Relaxed surfaces of SrCu9Si2 (I41/amd)

Miller indices refer to the conventional cell with roughly a = 10.1 Å, c = 6.5 Å. A slab's termination, or an adsorbate's site, needn't be the most stable one. Unless it was free, the lattice is the bulk crystal's, which may come from another functional.

A (110) slab (72 Cu, 16 Si and 8 Sr atoms), relaxed in r2SCAN:
96
Lattice="6.4379 0 0 0 14.2786 0 0 0 29.6786" pbc="T T F"
Sr 0.805 12.494 7.658
Cu 4.024 12.494 8.125
Cu 5.179 0.575 8.458
Cu 2.868 10.134 8.458
Cu 5.767 2.918 8.71
Cu 2.281 7.791 8.71
Cu 1.102 1.206 8.954
Cu 3.423 2.279 8.952
Cu 4.624 8.43 8.952
Cu 0.507 9.503 8.954
Si 3.104 0.013 9.362
Si 4.944 10.696 9.362
Si 1.495 3.455 9.577
Si 0.114 7.254 9.577
Cu 6.084 4.883 10.062
Cu 1.963 5.826 10.062
Cu 2.807 11.892 10.148
Cu 5.241 13.095 10.148
Cu 3.656 4.136 10.512
Cu 4.391 6.573 10.512
Cu 0.397 11.275 10.691
Cu 1.212 13.713 10.691
Cu 2.324 1.789 11.344
Cu 5.723 8.92 11.344
Sr 5.578 1.761 11.353
Sr 2.47 8.948 11.353
Cu 4.506 11.268 11.803
Cu 3.542 13.72 11.803
Cu 1.211 4.135 11.886
Cu 0.399 6.574 11.886
Cu 5.169 4.797 12.437
Cu 2.879 5.912 12.437
Cu 1.991 11.903 12.51
Cu 6.056 13.084 12.51
Si 3.214 3.562 13.001
Si 4.834 7.147 13.001
Si 0.011 10.726 13.076
Si 1.599 14.261 13.076
Cu 3.56 1.198 13.633
Cu 4.488 9.511 13.633
Cu 1.222 2.377 13.67
Cu 0.387 8.332 13.67
Cu 5.182 3.019 14.235
Cu 2.865 7.69 14.235
Cu 6.06 0.579 14.266
Cu 1.987 10.129 14.266
Cu 4.024 5.354 14.824
Sr 4.024 12.494 14.818
Sr 0.805 5.354 14.861
Cu 0.805 12.494 14.855
Cu 1.963 0.551 15.444
Cu 2.841 2.99 15.412
Cu 5.206 7.719 15.412
Cu 6.084 10.158 15.444
Cu 4.441 1.193 16.009
Cu 0.341 2.371 16.046
Cu 1.269 8.338 16.046
Cu 3.606 9.516 16.009
Si 4.818 3.587 16.603
Si 3.23 7.122 16.603
Si 6.433 0.007 16.678
Si 1.615 10.702 16.678
Cu 2.837 4.764 17.169
Cu 5.21 5.945 17.169
Cu 6.098 11.936 17.241
Cu 1.95 13.052 17.241
Cu 3.618 11.274 17.793
Cu 4.43 13.713 17.793
Cu 0.323 4.129 17.876
Cu 1.287 6.58 17.876
Sr 2.359 1.808 18.326
Cu 5.543 1.781 18.334
Cu 2.504 8.928 18.334
Sr 5.689 8.901 18.326
Cu 4.431 4.135 18.988
Cu 3.616 6.574 18.988
Cu 1.172 11.275 19.167
Cu 0.437 13.713 19.167
Cu 2.022 4.753 19.53
Cu 6.026 5.956 19.53
Cu 5.182 12.022 19.617
Cu 2.865 12.966 19.617
Si 4.714 0.115 20.102
Si 3.333 10.594 20.102
Si 6.323 3.557 20.316
Si 1.725 7.152 20.316
Cu 0.204 1.291 20.726
Cu 4.321 2.364 20.725
Cu 3.726 8.345 20.725
Cu 1.405 9.418 20.726
Cu 2.548 0.652 20.968
Cu 5.5 10.057 20.968
Cu 1.961 2.995 21.22
Cu 6.087 7.714 21.22
Cu 0.805 5.354 21.553
Sr 4.024 5.354 22.021

A (110) slab (36 Cu, 8 Si and 4 Sr atoms), relaxed in r2SCAN with the first 18 atoms held:
48
Lattice="6.4379 0 0 3.219 7.1393 0 0 0 29.0899" pbc="T T F"
Cu 5.198 4.766 12.479
Cu 2.849 5.943 12.479
Si 1.609 0 13.054
Si 3.219 3.57 13.054
Cu 3.588 1.196 13.63
Cu 1.24 2.374 13.63
Cu 6.068 0.576 14.251
Cu 5.198 2.994 14.251
Cu 4.024 5.354 14.839
Sr 7.243 5.354 14.839
Cu 1.979 0.576 15.428
Cu 2.849 2.994 15.428
Cu 4.459 1.196 16.048
Cu 6.807 2.374 16.048
Si 0 0 16.624
Si 4.828 3.57 16.624
Cu 2.849 4.766 17.2
Cu 5.198 5.943 17.2
Sr 4.024 5.354 7.702
Cu 7.243 5.354 8.131
Cu 5.292 0.611 8.473
Cu 5.974 2.959 8.473
Cu 1.239 1.226 8.93
Cu 3.589 2.343 8.93
Si 3.208 0.047 9.398
Si 1.621 3.523 9.398
Cu 6.023 4.75 10.145
Cu 8.462 5.959 10.145
Cu 3.585 4.131 10.659
Cu 4.462 6.578 10.659
Cu 2.414 1.785 11.308
Sr 5.633 1.785 11.305
Cu 7.698 4.128 11.822
Cu 6.788 6.581 11.822
Cu 6.796 4.135 17.824
Cu 7.689 6.574 17.824
Sr 2.414 1.785 18.324
Cu 5.633 1.785 18.342
Cu 4.39 4.147 19.092
Cu 3.657 6.562 19.092
Cu 8.397 4.852 19.603
Cu 6.089 5.857 19.603
Si 4.818 0.078 20.15
Si 6.449 3.492 20.15
Cu 6.781 1.246 20.729
Cu 4.485 2.324 20.729
Cu 2.704 0.625 21.045
Cu 2.125 2.944 21.045

A (100) slab (54 Cu, 12 Si and 6 Sr atoms), relaxed in r2SCAN with the first 24 atoms held:
72
Lattice="6.4379 0 0 0 10.0965 0 0 0 29.2919" pbc="T T F"
Cu 1.24 0.439 12.748
Cu 1.24 4.61 12.748
Cu 5.198 5.487 12.748
Cu 5.198 9.658 12.748
Cu 3.588 1.271 13.581
Cu 3.588 3.777 13.581
Cu 2.849 6.32 13.581
Cu 2.849 8.825 13.581
Si 1.609 2.524 14.02
Si 4.828 7.572 14.02
Cu 6.068 1.271 14.458
Cu 6.068 3.777 14.458
Cu 0.37 6.32 14.458
Cu 0.37 8.825 14.458
Cu 1.979 0.439 15.291
Cu 1.979 4.61 15.291
Cu 4.459 5.487 15.291
Cu 4.459 9.658 15.291
Si 0 0 16.544
Cu 0.805 2.524 16.544
Sr 4.024 2.524 16.544
Si 0 5.048 16.544
Sr 2.414 7.572 16.544
Cu 5.633 7.572 16.544
Cu 1.984 0.438 7.868
Cu 1.984 4.61 7.868
Cu 4.454 5.486 7.868
Cu 4.454 9.659 7.868
Cu 6.034 1.281 8.605
Cu 6.034 3.767 8.605
Cu 0.404 6.33 8.605
Cu 0.404 8.815 8.605
Si 1.573 2.524 8.965
Si 4.864 7.572 8.965
Cu 3.628 1.312 9.406
Cu 3.628 3.736 9.406
Cu 2.81 6.36 9.406
Cu 2.81 8.785 9.406
Cu 1.225 0.441 10.263
Cu 1.225 4.607 10.263
Cu 5.213 5.489 10.263
Cu 5.213 9.655 10.263
Cu 2.392 2.524 11.443
Cu 4.046 7.572 11.443
Si 3.219 0 11.479
Sr 5.624 2.524 11.539
Si 3.219 5.048 11.479
Sr 0.814 7.572 11.539
Cu 1.98 0.445 17.785
Cu 1.98 4.603 17.785
Cu 4.458 5.494 17.785
Cu 4.458 9.651 17.785
Cu 6.08 1.263 18.67
Cu 6.08 3.785 18.67
Cu 0.358 6.311 18.67
Cu 0.358 8.834 18.67
Si 1.623 2.524 19.041
Si 4.815 7.572 19.041
Cu 3.64 1.265 19.46
Cu 3.64 3.783 19.46
Cu 2.798 6.313 19.46
Cu 2.798 8.832 19.46
Cu 1.258 0.445 20.371
Cu 1.258 4.604 20.371
Cu 5.18 5.493 20.371
Cu 5.18 9.652 20.371
Cu 2.507 2.524 21.335
Cu 3.931 7.572 21.335
Si 3.219 0 21.59
Si 3.219 5.048 21.59
Sr 5.637 2.524 21.703
Sr 0.801 7.572 21.703

A (210) slab (90 Cu, 20 Si and 10 Sr atoms), relaxed in r2SCAN:
120
Lattice="6.4379 0 0 0 22.5765 0 0 0 26.6883" pbc="T T F"
Si 3.24 0.321 7.973
Cu 0.643 7.125 8.302
Cu 2.576 18.385 8.339
Sr 5.679 2.326 8.55
Sr 4.065 13.585 8.633
Cu 5.174 21.65 8.639
Cu 2.983 6.534 8.749
Cu 4.374 10.28 8.755
Cu 0.236 17.825 8.788
Cu 1.202 4.828 8.856
Si 4.884 7.902 8.866
Cu 2.015 16.078 8.852
Si 4.745 19.182 8.934
Cu 2.894 20.689 8.94
Cu 5.279 5.571 9.043
Cu 0.294 9.38 9.035
Cu 1.221 22.456 9.003
Cu 2.442 2.234 9.074
Cu 1.92 11.214 9.088
Cu 4.379 16.837 9.07
Cu 0.878 13.565 9.183
Cu 2.675 8.797 9.591
Cu 0.438 20.129 9.601
Si 3.308 4.427 9.76
Si 6.358 15.72 9.79
Cu 6.019 11.523 10.083
Cu 3.723 0.222 10.312
Cu 1.268 3.528 10.9
Cu 5.186 9.203 10.933
Cu 3.585 11.122 10.909
Cu 4.457 20.472 10.946
Cu 6.12 22.345 10.892
Cu 1.986 14.865 10.953
Si 1.641 1.098 11.108
Cu 4.086 6.84 11.125
Cu 5.259 4.339 11.185
Sr 0.825 6.783 11.192
Si 1.552 12.38 11.172
Cu 4.42 15.635 11.228
Sr 2.382 18.07 11.212
Cu 5.575 18.107 11.169
Cu 3.666 2.462 11.272
Cu 1.216 9.988 11.293
Cu 5.978 13.722 11.294
Cu 2.002 21.265 11.287
Cu 6.078 2.016 12.007
Cu 3.563 13.325 12.029
Si 3.191 9.047 12.183
Si 0.038 20.309 12.198
Cu 2.917 4.734 12.27
Cu 0.297 16.011 12.297
Cu 2.002 2.43 13.139
Cu 0.37 4.322 13.138
Cu 5.17 8.084 13.166
Cu 1.215 13.723 13.156
Cu 2.86 15.61 13.187
Cu 4.483 19.359 13.191
Cu 0.824 0 13.344
Sr 4.052 0 13.344
Si 4.835 5.652 13.316
Cu 2.388 11.288 13.344
Sr 5.607 11.288 13.344
Si 4.835 16.924 13.373
Cu 4.483 3.217 13.497
Cu 2.86 6.967 13.501
Cu 1.215 8.854 13.532
Cu 5.17 14.493 13.522
Cu 2.002 20.146 13.549
Cu 0.37 18.254 13.55
Cu 0.297 6.565 14.391
Cu 2.917 17.842 14.418
Si 0.038 2.267 14.49
Si 3.191 13.529 14.505
Cu 3.563 9.252 14.659
Cu 6.078 20.56 14.681
Cu 2.002 1.311 15.401
Cu 5.978 8.854 15.394
Cu 1.216 12.589 15.395
Cu 3.666 20.114 15.416
Sr 2.382 4.506 15.477
Cu 5.575 4.47 15.52
Cu 4.42 6.941 15.46
Si 1.552 10.196 15.517
Sr 0.825 15.794 15.497
Cu 5.259 18.238 15.503
Cu 4.086 15.736 15.564
Si 1.641 21.478 15.58
Cu 4.457 2.105 15.742
Cu 1.986 7.712 15.735
Cu 6.12 0.231 15.796
Cu 3.585 11.454 15.779
Cu 5.186 13.374 15.755
Cu 1.268 19.048 15.788
Cu 3.723 22.355 16.376
Cu 6.019 11.054 16.605
Si 6.358 6.857 16.899
Si 3.308 18.15 16.928
Cu 0.438 2.448 17.087
Cu 2.675 13.78 17.097
Cu 0.878 9.012 17.506
Cu 4.379 5.74 17.618
Cu 1.92 11.363 17.6
Cu 5.279 17.005 17.645
Cu 2.442 20.342 17.614
Cu 1.221 0.12 17.685
Cu 2.894 1.888 17.748
Cu 0.294 13.196 17.653
Si 4.745 3.395 17.754
Cu 2.015 6.499 17.837
Si 4.884 14.675 17.822
Cu 1.202 17.749 17.832
Cu 0.236 4.751 17.9
Cu 4.374 12.296 17.933
Cu 2.983 16.042 17.939
Cu 5.174 0.926 18.05
Sr 4.065 8.992 18.056
Sr 5.679 20.25 18.138
Cu 2.576 4.192 18.349
Cu 0.643 15.451 18.386
Si 3.24 22.256 18.716

A (101) slab (36 Cu, 8 Si and 4 Sr atoms), relaxed in r2SCAN with the first 17 atoms held:
48
Lattice="7.8314 0 0 1.3231 7.7189 0 0 0 25.6538" pbc="T T F"
Si 3.254 2.744 11.093
Si 3.916 6.603 11.093
Si 7.831 6.603 11.093
Cu 4.55 0.535 11.771
Cu 7.185 1.118 11.902
Cu 5.57 3.034 11.902
Cu 1.916 1.042 12.088
Cu 5.928 5.572 12.088
Cu 3.627 4.721 12.526
Cu 2.012 6.637 12.526
Sr 8.466 3.837 13.128
Cu 3.531 2.404 13.435
Cu 7.543 6.934 13.435
Si 5.847 1.628 13.807
Cu 0.331 0.853 14.179
Cu 5.474 4.042 14.179
Sr 4.55 7.138 14.485
Sr 3.332 6.111 7.689
Cu 1.165 1.53 8.192
Cu 6.282 4.75 8.192
Si 0.731 3.918 8.309
Cu 2.885 3.161 8.809
Cu 8.18 6.169 8.809
Sr 5.874 1.651 8.871
Cu 2.917 0.794 9.737
Cu 5.852 6.6 9.737
Cu 4.599 4.452 10.051
Cu 1.911 7.64 10.051
Cu 0.889 2.482 10.371
Cu 7.173 4.316 10.371
Cu 1.973 4.965 10.424
Cu 3.158 4.328 15.002
Cu 1.545 6.241 15.002
Cu 1.955 2.189 15.424
Cu 7.065 5.416 15.424
Cu 6.132 0.25 15.778
Cu 4.536 2.142 15.778
Cu 7.071 2.661 15.788
Si 1.284 4.384 16.507
Si 0.676 0.4 16.572
Si 5.086 4.458 16.572
Cu 3.211 6.009 17.021
Cu 2.917 0.762 17.247
Cu 5.821 6.606 17.247
Cu 3.197 3.348 17.389
Cu 8.418 6.445 17.389
Cu 0.91 2.412 17.679
Cu 7.109 4.348 17.679

A (310) slab (72 Cu, 16 Si and 8 Sr atoms), relaxed in r2SCAN with the first 38 atoms held:
96
Lattice="6.4379 0 0 3.219 15.964 0 0 0 28.9835" pbc="T T F"
Cu 5.198 8.766 11.943
Cu 7.678 9.598 12.22
Cu 6.807 5.058 12.509
Si 4.828 6.386 12.489
Cu 2.849 7.713 12.469
Si 3.219 14.368 12.489
Cu 1.979 3.173 12.758
Cu 4.459 4.005 13.036
Cu 0.805 0.798 13.287
Sr 4.024 0.798 13.287
Cu 6.807 7.435 13.301
Cu 3.588 10.125 13.273
Cu 7.678 13.555 13.539
Cu 5.198 14.387 13.816
Si 6.438 3.193 14.086
Cu 6.068 9.848 14.106
Si 8.047 11.175 14.086
Cu 3.588 12.502 14.066
Cu 4.459 7.962 14.355
Cu 1.979 8.794 14.632
Sr 2.414 5.587 14.884
Cu 5.633 5.587 14.884
Cu 6.068 12.225 14.898
Cu 9.287 14.914 14.87
Cu 1.979 2.381 15.135
Cu 4.459 3.213 15.413
Si 1.609 0 15.682
Cu 6.068 1.327 15.662
Si 6.438 7.982 15.682
Cu 6.807 14.637 15.702
Cu 8.417 12.751 15.951
Cu 4.459 13.583 16.229
Cu 3.588 1.05 16.494
Cu 6.807 3.739 16.466
Sr 4.024 10.377 16.48
Cu 7.243 10.377 16.48
Cu 4.459 7.17 16.732
Cu 1.979 8.002 17.009
Si 3.282 0.469 7.946
Sr 5.725 2.563 8.367
Cu 2.552 2.529 8.779
Cu 8.414 15.255 8.765
Cu 5.781 11.949 8.916
Cu 1.248 0.129 9.001
Cu 6.129 14.327 9.167
Si 3.243 4.865 9.323
Si 7.961 12.792 9.398
Cu 3.437 11.406 9.454
Cu 5.224 9.721 9.719
Sr 7.252 7.176 9.857
Cu 7.59 10.479 9.891
Cu 3.673 13.823 9.86
Cu 3.737 0.633 10.28
Cu 3.997 7.089 10.271
Cu 1.264 4.032 10.362
Cu 5.224 4.836 10.606
Si 3.144 9.405 10.709
Cu 6.139 0.241 10.909
Si 1.633 1.626 10.884
Cu 3.651 2.981 10.94
Cu 7.674 14.362 11.177
Cu 5.201 15.186 11.413
Cu 6.076 2.649 11.671
Cu 2.814 5.343 11.739
Cu 8.77 12.031 11.749
Sr 5.586 12.003 11.774
Si 4.808 4.824 17.175
Cu 2.794 3.483 17.253
Cu 6.849 6.085 17.279
Si 6.461 12.795 17.323
Cu 1.25 1.586 17.568
Cu 5.22 2.392 17.769
Cu 5.585 15.129 18.044
Sr 8.832 15.173 17.993
Cu 6.018 8.534 18.116
Cu 2.865 5.859 18.177
Cu 8.427 11.953 18.323
Cu 4.476 12.802 18.572
Cu 6.061 10.871 18.828
Cu 3.621 8.228 18.861
Si 8.097 9.566 18.873
Si 3.163 1.71 19.001
Cu 5.176 6.295 19.086
Cu 4.13 3.951 19.331
Cu 7.66 7.227 19.313
Cu 3.662 10.609 19.604
Cu 6.954 13.442 19.806
Cu 1.162 0.738 19.902
Sr 0.869 3.995 19.868
Cu 5.239 1.521 20.038
Cu 2.909 12.928 20.433
Si 4.762 14.414 20.413
Cu 6.677 15.785 20.37
Cu 7.673 11.189 20.592
Cu 5.261 12.069 20.826
Cu 9.02 15.271 20.884

A (211) slab (54 Cu, 12 Si and 6 Sr atoms), relaxed in r2SCAN with the first 24 atoms held:
72
Lattice="7.8314 0 0 3.8622 11.3345 0 0 0 25.9534" pbc="T T F"
Sr 1.296 2.264 11.397
Cu 6.135 3.329 11.502
Cu 3.835 4.285 11.479
Cu 6.231 0.859 11.814
Si 3.916 0 11.859
Si 1.931 5.667 11.859
Si 5.847 5.667 11.859
Cu 5.462 10.476 11.904
Cu 7.859 7.049 12.238
Cu 5.558 8.006 12.215
Sr 10.397 9.071 12.321
Cu 4.193 2.146 12.858
Cu 3.943 6.324 13.133
Cu 7.805 4.543 13.245
Cu 7.405 9.394 13.341
Cu 7.847 0.308 13.649
Cu 2.608 4.094 13.639
Si 6.508 2.279 13.707
Cu 2.577 0.464 13.775
Cu 5.17 4.25 13.765
Cu 9.474 6.499 14.073
Cu 5.212 0.015 14.169
Cu 5.104 9.569 14.282
Cu 0.993 2.413 14.557
Sr 7.821 9.027 7.614
Cu 10.378 11.305 7.888
Cu 4.722 10.174 8.01
Si 4.473 1.041 8.162
Si 2.654 6.753 8.228
Cu 4.743 7.674 8.231
Si 0.741 1.13 8.305
Sr 5.191 4.442 8.356
Cu 8.26 5.87 8.364
Cu 2.667 2.403 8.565
Cu 8.286 3.435 8.719
Cu 10.623 8.986 9.089
Cu 6.587 1.842 9.503
Cu 2.313 4.801 9.586
Cu 6.495 11.296 9.584
Cu 6.513 7.05 9.887
Cu 9.076 10.86 9.916
Si 5.194 9.06 10.022
Cu 9.105 7.317 10.122
Cu 3.801 11.052 10.184
Cu 4.294 1.969 10.379
Cu 3.902 6.712 10.482
Cu 7.748 4.999 10.586
Cu 7.488 9.163 10.843
Sr 6.5 6.83 15.06
Cu 3.504 7.87 15.137
Cu 9.031 8.828 15.119
Si 9.094 4.593 15.541
Cu 3.622 5.444 15.451
Si 7.112 10.235 15.535
Si 11.026 10.223 15.536
Cu 6.769 3.709 15.588
Cu 1.306 0.287 15.98
Cu 6.875 1.211 15.955
Sr 3.847 2.283 16.111
Cu 9.294 6.771 16.636
Cu 5.133 9.067 16.829
Cu 9.092 10.816 16.758
Cu 8.732 2.709 17.004
Cu 5.224 4.887 17.29
Cu 7.833 8.689 17.313
Cu 10.424 8.772 17.331
Si 3.974 6.869 17.388
Cu 7.72 5.024 17.495
Cu 2.533 4.797 17.574
Cu 6.734 10.847 17.686
Cu 6.444 2.835 17.79
Cu 6.244 7.028 17.998

A (001) slab (72 Cu, 16 Si and 8 Sr atoms), relaxed in r2SCAN with the first 34 atoms held:
96
Lattice="10.0965 0 0 0 10.0965 0 0 0 28.2759" pbc="T T F"
Cu 1.253 0.439 12.093
Cu 8.844 0.439 12.093
Cu 1.253 4.61 12.093
Cu 8.844 4.61 12.093
Cu 5.048 2.524 12.528
Sr 0 7.572 12.528
Cu 2.963 6.32 12.964
Cu 7.134 6.32 12.964
Cu 2.963 8.825 12.964
Cu 7.134 8.825 12.964
Si 5.048 0 13.333
Si 5.048 5.048 13.333
Cu 2.963 1.271 13.703
Cu 7.134 1.271 13.703
Cu 2.963 3.777 13.703
Cu 7.134 3.777 13.703
Sr 0 2.524 14.138
Cu 5.048 7.572 14.138
Cu 1.253 5.487 14.573
Cu 8.844 5.487 14.573
Cu 1.253 9.658 14.573
Cu 8.844 9.658 14.573
Si 2.524 7.572 14.943
Si 7.572 7.572 14.943
Cu 3.795 5.487 15.312
Cu 6.301 5.487 15.312
Cu 3.795 9.658 15.312
Cu 6.301 9.658 15.312
Sr 5.048 2.524 15.747
Cu 0 7.572 15.747
Cu 2.086 1.271 16.183
Cu 8.011 1.271 16.183
Cu 2.086 3.777 16.183
Cu 8.011 3.777 16.183
Sr 0 2.524 7.707
Cu 1.307 5.628 8.275
Cu 8.789 5.628 8.275
Cu 1.307 9.517 8.275
Cu 8.789 9.517 8.275
Si 2.576 7.572 8.487
Si 7.521 7.572 8.487
Cu 3.778 5.512 8.961
Cu 6.318 5.512 8.961
Cu 3.778 9.633 8.961
Cu 6.318 9.633 8.961
Sr 5.048 2.524 9.084
Cu 0 7.572 9.216
Cu 2.059 1.269 9.759
Cu 8.038 1.269 9.759
Cu 2.059 3.78 9.759
Cu 8.038 3.78 9.759
Si 0 0.061 10.097
Si 0 4.987 10.097
Cu 2.083 6.352 10.568
Cu 8.014 6.352 10.568
Cu 2.083 8.793 10.568
Cu 8.014 8.793 10.568
Cu 0 2.524 10.897
Sr 5.048 7.572 10.887
Cu 3.807 0.469 11.335
Cu 6.29 0.469 11.335
Cu 3.807 4.58 11.335
Cu 6.29 4.58 11.335
Si 2.548 2.524 11.713
Si 7.548 2.524 11.713
Si 0 5.051 16.568
Si 0 10.094 16.568
Cu 2.043 6.336 16.946
Cu 8.053 6.336 16.946
Cu 2.043 8.809 16.946
Cu 8.053 8.809 16.946
Sr 5.048 7.572 17.272
Cu 0 2.524 17.518
Cu 3.834 0.413 17.722
Cu 6.262 0.413 17.722
Cu 3.834 4.635 17.722
Cu 6.262 4.635 17.722
Si 2.494 2.524 18.175
Si 7.602 2.524 18.175
Cu 1.291 0.474 18.502
Cu 8.805 0.474 18.502
Cu 1.291 4.574 18.502
Cu 8.805 4.574 18.502
Cu 5.048 2.524 18.955
Sr 0 7.572 19.212
Cu 2.997 6.334 19.332
Cu 7.1 6.334 19.332
Cu 2.997 8.811 19.332
Cu 7.1 8.811 19.332
Si 5.048 5.21 19.848
Si 5.048 9.935 19.848
Cu 3.175 1.219 19.987
Cu 6.922 1.219 19.987
Cu 3.175 3.83 19.987
Cu 6.922 3.83 19.987
Cu 5.048 7.572 20.185

A (321) slab (72 Cu, 16 Si and 8 Sr atoms), relaxed in r2SCAN with the first 38 atoms held:
96
Lattice="7.8314 0 0 1.216 16.3171 0 0 0 25.7178" pbc="T T F"
Sr 2.566 8.939 11.039
Cu 1.201 15.611 10.97
Cu 5.558 7.878 11.177
Cu 3.835 4.088 11.303
Si 1.931 5.52 11.36
Si 5.847 5.52 11.36
Cu 7.859 6.952 11.416
Si 2.539 13.678 11.36
Cu 6.135 3.162 11.542
Sr 1.296 2.1 11.681
Cu 3.877 11.746 11.75
Cu 6.44 11.926 11.837
Cu 7.405 9.486 11.959
Cu 4.855 14.001 12.157
Cu 1.243 11.578 12.323
Cu 6.231 0.826 12.406
Cu 3.943 6.448 12.452
Si 3.916 0 12.644
Cu 5.104 9.869 12.836
Cu 2.816 15.491 12.882
Cu 7.805 4.739 12.965
Cu 4.193 2.316 13.131
Cu 1.643 6.832 13.328
Cu 2.608 4.391 13.45
Cu 5.17 4.571 13.538
Sr 7.751 14.217 13.607
Cu 2.912 13.156 13.745
Si 6.508 2.639 13.928
Cu 1.189 9.365 13.871
Si 3.201 10.797 13.928
Si 7.116 10.797 13.928
Cu 5.213 12.229 13.984
Cu 3.489 8.439 14.11
Sr 6.482 7.378 14.249
Cu 7.847 0.706 14.317
Cu 2.577 0.886 14.405
Cu 4.759 14.763 14.527
Cu 0.993 2.961 14.725
Cu 3.753 15.808 7.909
Cu 2.78 8.062 8.24
Cu 6.524 10.283 8.183
Cu 8.263 12.494 8.293
Sr 5.222 3.631 8.402
Cu 1.331 10.11 8.361
Cu 3.792 10.279 8.576
Cu 7.715 15.148 8.734
Si 4.517 0.169 8.782
Si 0.649 0.336 8.837
Si 5.066 8.316 8.772
Cu 2.677 1.748 8.896
Cu 0.416 2.658 8.914
Sr 5.168 13.123 8.923
Cu 2.131 14.282 9.013
Cu 6.446 6.5 9.246
Cu 1.246 6.524 9.264
Cu 2.237 4.189 9.418
Cu 7.606 8.591 9.534
Cu 3.871 6.296 9.812
Cu 2.31 11.881 9.804
Cu 6.532 1.152 9.87
Si 7.789 11.006 10.094
Cu 7.735 4.634 10.227
Cu 5.451 10.183 10.379
Cu 3.853 15.744 10.48
Cu 8.052 13.35 10.575
Cu 4.284 1.563 10.752
Cu 6.459 15.407 10.855
Cu 5.198 0.576 14.803
Cu 3.583 6.102 14.909
Cu 1.308 11.705 15.024
Si 1.222 5.29 15.155
Cu 5.136 10.098 15.444
Cu 2.505 15.147 15.41
Cu 6.734 4.416 15.481
Cu 1.502 7.671 15.689
Cu 6.755 12.117 15.949
Cu 7.756 9.593 15.991
Cu 2.54 9.855 16.142
Cu 6.915 2.031 16.279
Sr 3.871 3.162 16.363
Cu 6.385 14.594 16.358
Si 8.395 15.968 16.431
Cu 1.331 1.148 16.544
Cu 8.642 13.64 16.479
Si 4.541 16.158 16.493
Si 3.852 7.841 16.555
Cu 5.26 5.993 16.694
Cu 7.695 6.216 16.898
Cu 0.786 3.822 17.003
Cu 2.439 5.902 17.108
Sr 3.852 12.78 17.05
Cu 6.183 8.191 17.24
Cu 5.304 0.507 17.389
Cu 8.624 11.334 17.388
Si 6.327 10.54 17.664
Cu 4.256 9.684 17.855

A (312) slab (90 Cu, 20 Si and 10 Sr atoms), relaxed in r2SCAN with the first 40 atoms held:
120
Lattice="7.8314 0 0 2.5391 18.484 0 0 0 26.7342" pbc="T T F"
Cu 2.62 13.32 11.346
Cu 6.135 3.333 11.417
Cu 9.116 11.034 11.397
Cu 3.835 4.275 11.585
Cu 3.847 11.161 11.552
Cu 7.501 9.203 11.959
Si 1.931 5.553 12.234
Si 5.847 5.553 12.234
Cu 6.082 16.286 12.165
Cu 8.151 13.303 12.303
Cu 4.193 1.903 12.508
Cu 7.859 6.831 12.882
Cu 2.554 18.428 12.916
Cu 2.577 0.071 13.071
Cu 5.558 7.773 13.051
Cu 3.781 16.27 13.121
Cu 5.462 10.255 13.239
Si 6.508 1.863 13.367
Cu 7.805 4.174 13.367
Sr 2.566 8.795 13.367
Si 7.778 11.105 13.367
Sr 5.158 13.416 13.367
Cu 7.751 18.037 13.367
Cu 2.262 11.956 13.495
Cu 3.943 5.941 13.613
Cu 2.608 3.656 13.664
Cu 2.166 14.438 13.684
Cu 5.17 3.783 13.818
Cu 7.697 15.38 13.852
Cu 0.993 1.824 14.226
Cu 7.405 8.908 14.431
Si 5.793 16.658 14.501
Si 9.709 16.658 14.501
Cu 1.643 5.925 14.57
Cu 8.055 13.008 14.775
Cu 3.889 17.936 15.149
Cu 3.877 11.05 15.183
Cu 6.881 0.394 15.317
Cu 6.44 11.177 15.337
Cu 5.104 8.891 15.388
Si 4.344 1.716 7.881
Cu 3.15 9.536 7.993
Cu 9.343 16.575 8.222
Cu 2.504 2.973 8.494
Cu 5.145 14.712 8.541
Sr 5.148 5.008 8.564
Cu 7.752 14.81 8.627
Sr 7.809 9.62 8.686
Si 2.631 7.326 8.847
Cu 6.463 12.603 8.836
Si 3.775 16.598 8.826
Cu 2.659 0.334 8.933
Cu 8.128 3.884 8.884
Cu 8.221 6.384 8.855
Cu 6.477 2.106 9.037
Cu 2.557 14.359 9
Cu 7.831 18.382 9.026
Cu 4.811 8.152 9.077
Cu 7.827 0.061 9.309
Cu 4.862 10.731 9.28
Cu 2.553 11.644 9.3
Cu 6.208 16.589 9.588
Cu 2.258 5.114 9.816
Si 8.503 12.933 9.859
Si 4.476 12.955 9.956
Cu 4.242 2.254 10.136
Cu 2.81 9.291 10.337
Cu 6.531 7.284 10.589
Cu 6.537 14.242 10.715
Cu 1.265 7.477 10.844
Cu 7.765 5.16 10.935
Cu 4.22 15.166 10.862
Cu 4.165 17.605 10.973
Cu 3.873 6.854 11.081
Si 5.218 9.231 11.102
Cu 6.536 11.504 11.142
Sr 9.067 16.176 11.139
Si 6.473 18.462 11.095
Cu 6.22 0.828 11.2
Sr 1.294 2.251 11.164
Sr 3.863 1.435 15.535
Cu 6.795 2.908 15.495
Sr 6.509 6.039 15.598
Cu 9.018 10.712 15.587
Si 2.51 12.972 15.627
Cu 3.841 15.329 15.635
Si 1.274 3.758 15.651
Cu 3.595 4.614 15.766
Cu 7.793 17.042 15.844
Cu 3.507 7.057 15.85
Cu 6.445 14.72 15.878
Cu 1.196 7.961 16.016
Cu 9.019 14.906 16.127
Cu 4.906 12.91 16.404
Cu 0.793 1.606 16.722
Si 3.25 9.259 16.771
Si 7.067 9.289 16.871
Cu 5.416 17.009 16.903
Cu 1.56 5.575 17.194
Cu 5.175 10.563 17.433
Cu 6.323 1.566 17.531
Cu 2.863 11.479 17.452
Cu 5.151 3.702 17.574
Cu 7.698 3.79 17.627
Cu 2.597 3.257 17.733
Cu 5.189 7.898 17.745
Cu 2.912 14.048 17.653
Si 4.009 5.707 17.876
Cu 9.105 9.618 17.893
Si 5.093 14.851 17.923
Cu 7.321 15.753 17.883
Cu 7.297 18.208 17.967
Cu 2.483 0.683 18.064
Cu 7.845 7.429 18.12
Sr 7.744 12.566 18.06
Sr 2.484 17.172 18.091
Cu 2.58 7.513 18.196
Cu 6.28 5.675 18.487
Si 4.326 1.884 18.731
Cu 4.573 12.652 18.749
